Relaxed point defects in InGa2O4F (R-3m)

Each is one defect in a periodic cell, named by the atoms that it adds and removes. Nearby atoms may have rearranged, and its site needn't be the most stable one. Unless it was free, the lattice is the bulk crystal's, which may come from another functional.

In in place of one O atom (F9Ga18In10O35, charge +1), loosely relaxed in r2SCAN+rVV10:
72
Lattice="-4.9084 -8.5016 0 -9.8168 0 0 -3.2723 1.8892 -9.922" pbc="T T T"
In -6.557 -3.809 -9.888
In -4.909 -0.97 -9.813
O -9.809 -1.939 -8.978
O -8.24 -4.751 -8.928
O -14.692 -4.741 -8.931
O -13.05 -1.976 -8.915
O -6.579 -1.902 -8.87
O -8.182 0.908 -8.914
O -11.48 0.951 -8.94
O -4.899 0.958 -8.891
In -11.473 -4.677 -7.665
Ga -9.798 -1.858 -7.083
O -14.733 -6.634 -6.957
O -6.571 -3.8 -6.964
Ga -13.065 -1.911 -6.996
O -4.889 -0.958 -6.959
O -11.431 -0.871 -6.983
O -11.461 -6.67 -6.931
O -8.183 -6.626 -6.917
Ga -14.8 -4.771 -6.922
Ga -8.159 -4.761 -6.925
Ga -6.545 -1.905 -6.921
O -8.182 -0.952 -6.902
Ga -8.183 0.928 -6.924
Ga -4.914 0.933 -6.917
Ga -11.462 0.973 -6.948
O -13.265 -3.796 -6.799
O -9.67 -3.726 -6.842
Ga -11.407 -3.107 -5.327
F -9.785 -7.538 -4.993
F -8.171 -4.848 -4.96
F -5.093 -4.808 -4.971
F -6.51 -1.934 -5.017
F -11.429 0.942 -4.989
F -8.261 0.908 -5.001
F -11.251 -4.962 -4.859
F -9.817 -1.815 -4.93
F -3.342 -1.774 -4.938
O -11.461 -2.911 -3.305
Ga -13.093 -7.579 -3.087
Ga -9.814 -7.606 -3.096
Ga -6.549 -7.58 -3.096
O -13.101 -5.695 -3.144
Ga -8.17 -4.755 -3.081
Ga -4.908 -4.75 -3.088
O -8.179 -2.864 -3.114
O -4.91 -2.859 -3.084
Ga -6.545 -1.909 -3.094
O -6.549 -0.024 -3.125
O -3.267 -0.021 -3.056
O -6.542 -5.7 -2.973
Ga -9.774 -1.891 -2.982
Ga -3.312 -1.893 -3.001
O -9.823 -0.019 -3.018
O -9.789 -5.727 -2.922
Ga -11.459 -4.85 -2.94
O -9.808 -7.631 -1.117
O -6.583 -7.601 -1.114
O -13.078 -7.548 -1.132
O -11.498 -4.687 -1.073
O -8.18 -4.719 -1.11
O -4.841 -4.73 -1.134
O -9.878 -1.965 -1.099
O -6.553 -1.908 -1.139
O -3.204 -1.95 -1.108
In -9.835 -5.703 -0.179
In -6.505 -5.678 -0.206
In -4.9 -2.848 -0.083
In -3.275 -0.053 -0.066
In -9.821 -0.012 -0.083
In -8.181 -2.836 -0.039
In -6.555 -0.024 -0.045

In in place of one O atom (F9Ga18In10O35, charge +3), loosely relaxed in r2SCAN+rVV10:
72
Lattice="-4.9084 -8.5016 0 -9.8168 0 0 -3.2723 1.8892 -9.922" pbc="T T T"
In -6.531 -3.734 -9.786
In -11.442 -0.924 -9.836
In -4.888 -0.894 -9.833
O -14.626 -4.709 -8.968
O -8.153 0.983 -8.985
O -8.231 -4.698 -8.893
O -9.766 -1.899 -8.893
O -11.449 1.004 -8.88
O -13.089 -2.024 -8.802
O -6.548 -1.813 -8.834
O -5.023 1.054 -8.815
In -11.352 -4.635 -7.91
Ga -14.783 -4.736 -7.105
Ga -8.245 0.898 -7.127
O -14.736 -6.608 -6.956
O -6.529 -3.769 -6.973
O -11.457 -0.932 -6.956
O -8.209 -6.591 -6.908
Ga -8.188 -4.703 -6.892
O -9.77 -3.732 -6.863
Ga -13.081 -1.901 -6.868
Ga -9.805 -1.872 -6.875
Ga -6.527 -1.842 -6.891
O -4.879 -0.89 -6.855
Ga -11.489 0.956 -6.923
Ga -4.948 1.001 -6.877
O -11.656 -6.461 -6.751
O -8.176 -0.908 -6.847
O -13.05 -4.017 -6.697
Ga -12.698 -5.458 -5.296
F -16.33 -7.489 -5.012
F -13.179 -7.321 -4.995
F -9.942 -7.34 -4.988
F -14.617 -4.898 -5.009
F -8.071 -4.763 -4.975
F -13.021 -1.999 -5
F -6.514 -1.944 -5.004
F -9.877 -1.769 -4.972
F -11.14 -4.62 -4.834
O -12.95 -5.556 -3.303
Ga -9.804 -7.532 -3.103
Ga -6.522 -7.527 -3.122
Ga -8.132 -4.658 -3.092
O -8.185 -2.788 -3.115
O -4.893 -2.806 -3.126
Ga -6.547 -1.862 -3.077
Ga -3.248 -1.864 -3.074
O -6.552 0.036 -3.131
O -3.264 0.025 -3.139
O -9.778 0.058 -3.058
Ga -13.067 -7.535 -2.959
O -6.486 -5.62 -3.008
Ga -4.881 -4.655 -3.023
O -11.407 -2.745 -3.04
Ga -9.784 -1.826 -3.041
O -9.746 -5.629 -2.912
Ga -11.312 -4.582 -2.883
O -9.815 -7.567 -1.151
O -6.54 -7.541 -1.141
O -13.086 -7.435 -1.084
O -4.752 -4.703 -1.138
O -8.13 -4.64 -1.099
O -6.555 -1.886 -1.125
O -3.242 -1.92 -1.132
O -11.504 -4.65 -1.033
O -9.811 -1.875 -1.017
In -9.811 -5.631 -0.263
In -6.442 -5.598 -0.248
In -3.265 -0.034 -0.233
In -4.899 -2.816 -0.077
In -6.565 0.002 -0.108
In -4.917 -8.472 0

In in place of one O atom (F9Ga18In10O35, charge +5), loosely relaxed in r2SCAN+rVV10:
72
Lattice="-4.9084 -8.5016 0 -9.8168 0 0 -3.2723 1.8892 -9.922" pbc="T T T"
In -4.959 -0.912 -9.917
In -13.197 -3.718 -9.841
In -8.206 -0.932 -9.605
O -14.868 -4.771 -8.924
O -9.928 -1.986 -8.886
O -13.119 -1.745 -8.925
O -11.508 0.972 -8.91
O -8.152 1.087 -8.887
O -8.387 -4.63 -8.806
O -6.495 -1.924 -8.758
O -5.091 1.069 -8.808
In -10.354 -5.363 -8.256
O -12.968 -3.854 -7.461
Ga -14.758 -4.767 -7.056
Ga -13.074 -1.844 -7.059
O -8.247 -0.911 -7.062
O -8.332 -6.53 -6.95
Ga -11.539 0.99 -6.979
Ga -9.901 -1.872 -6.935
Ga -8.236 1.003 -6.934
O -14.808 -6.626 -6.848
O -11.518 -6.362 -6.819
O -10.078 -3.852 -6.816
Ga -6.58 -1.88 -6.816
O -11.49 -0.871 -6.842
Ga -8.166 -4.649 -6.706
O -6.515 -3.795 -6.718
O -4.888 -0.975 -6.722
Ga -4.971 0.884 -6.71
Ga -12.004 -4.398 -5.993
F -13.924 -4.749 -5.276
F -12.658 -2.581 -5.282
F -6.87 -7.363 -5.038
F -9.707 -1.993 -5.025
F -8.037 0.9 -5.024
F -9.832 -7.533 -4.869
F -8.231 -4.713 -4.867
F -6.812 -1.736 -4.942
F -11.02 -4.995 -4.676
O -4.898 -2.834 -3.397
Ga -6.574 -7.536 -3.235
O -9.888 0.043 -3.156
Ga -13.107 -7.551 -3.098
O -13.031 -5.663 -3.096
Ga -4.78 -4.673 -3.094
O -11.424 -2.887 -3.103
Ga -3.246 -2.023 -3.089
Ga -9.829 -1.875 -3.098
Ga -9.84 -7.551 -2.991
O -6.455 -5.629 -2.959
Ga -8.194 -4.699 -2.988
Ga -6.53 -1.892 -3.036
O -3.255 -0.094 -2.957
O -9.737 -5.709 -2.866
O -8.186 -2.826 -2.912
O -6.551 0.009 -2.92
Ga -11.382 -4.763 -2.825
O -4.725 -4.523 -1.153
O -3.35 -2.152 -1.153
O -13.214 -7.499 -1.116
O -6.441 -1.946 -1.064
O -9.933 -1.811 -1.117
O -9.85 -7.453 -0.997
O -11.486 -4.703 -0.983
O -8.287 -4.748 -0.994
O -6.735 -7.449 -0.827
In -6.412 -5.413 -0.495
In -3.429 -0.243 -0.501
In -8.212 -2.769 -0.124
In -6.617 -0.007 -0.118
In -3.327 -5.642 -0.002
In -0.016 0.008 -0.049

In in place of one O atom (F9Ga18In10O35, charge +4, atomic moments summing to 0.7 μB), loosely relaxed in r2SCAN+rVV10:
72
Lattice="-4.9084 -8.5016 0 -9.8168 0 0 -3.2723 1.8892 -9.922" pbc="T T T"
In -8.188 -6.586 -9.901
In -6.532 -3.737 -9.781
In -11.439 -0.925 -9.837
In -4.889 -0.899 -9.809
O -14.608 -4.707 -8.978
O -8.139 1.001 -9.011
O -8.252 -4.691 -8.883
O -9.775 -1.92 -8.888
O -11.44 1.002 -8.871
O -13.065 -2.063 -8.804
O -6.546 -1.822 -8.831
O -5.046 1.083 -8.82
In -11.316 -4.608 -7.758
Ga -8.243 0.905 -7.161
Ga -14.783 -4.738 -7.118
O -6.519 -3.768 -6.974
O -14.724 -6.605 -6.943
O -8.207 -6.591 -6.912
Ga -8.163 -4.709 -6.887
Ga -13.079 -1.888 -6.877
Ga -9.79 -1.831 -6.87
Ga -6.521 -1.839 -6.89
O -11.455 -0.93 -6.946
O -8.163 -0.892 -6.882
O -4.873 -0.885 -6.901
Ga -11.484 0.957 -6.916
Ga -4.941 0.999 -6.881
O -11.655 -6.459 -6.769
O -9.735 -3.703 -6.83
O -13.052 -4.018 -6.704
Ga -12.747 -5.496 -5.276
F -6.525 -7.486 -5.006
F -13.145 -7.357 -4.995
F -9.955 -7.364 -4.995
F -14.62 -4.889 -5.015
F -8.068 -4.765 -4.976
F -13.073 -2 -5.018
F -6.524 -1.903 -5.007
F -9.819 -1.738 -4.974
F -11.17 -4.656 -4.867
O -12.967 -5.567 -3.302
Ga -9.802 -7.526 -3.11
Ga -6.527 -7.524 -3.12
Ga -8.135 -4.666 -3.095
O -8.185 -2.798 -3.089
O -4.903 -2.805 -3.138
O -11.405 -2.739 -3.094
Ga -6.547 -1.865 -3.074
Ga -3.254 -1.874 -3.094
O -6.545 0.039 -3.086
O -3.266 0.02 -3.112
O -6.487 -5.62 -2.993
Ga -4.885 -4.649 -3.024
Ga -9.784 -1.825 -3.039
O -9.788 0.063 -3.034
Ga -13.069 -7.537 -2.947
O -9.76 -5.621 -2.914
Ga -11.33 -4.57 -2.909
O -3.235 -1.971 -1.15
O -9.789 -7.547 -1.132
O -6.555 -7.526 -1.11
O -13.095 -7.435 -1.068
O -8.134 -4.674 -1.073
O -4.735 -4.695 -1.141
O -11.536 -4.627 -1.056
O -6.552 -1.897 -1.115
O -9.823 -1.882 -1.003
In -9.859 -5.607 -0.317
In -6.412 -5.582 -0.274
In -3.262 -0.088 -0.301
In -4.898 -2.822 -0.065
In -6.565 0 -0.12
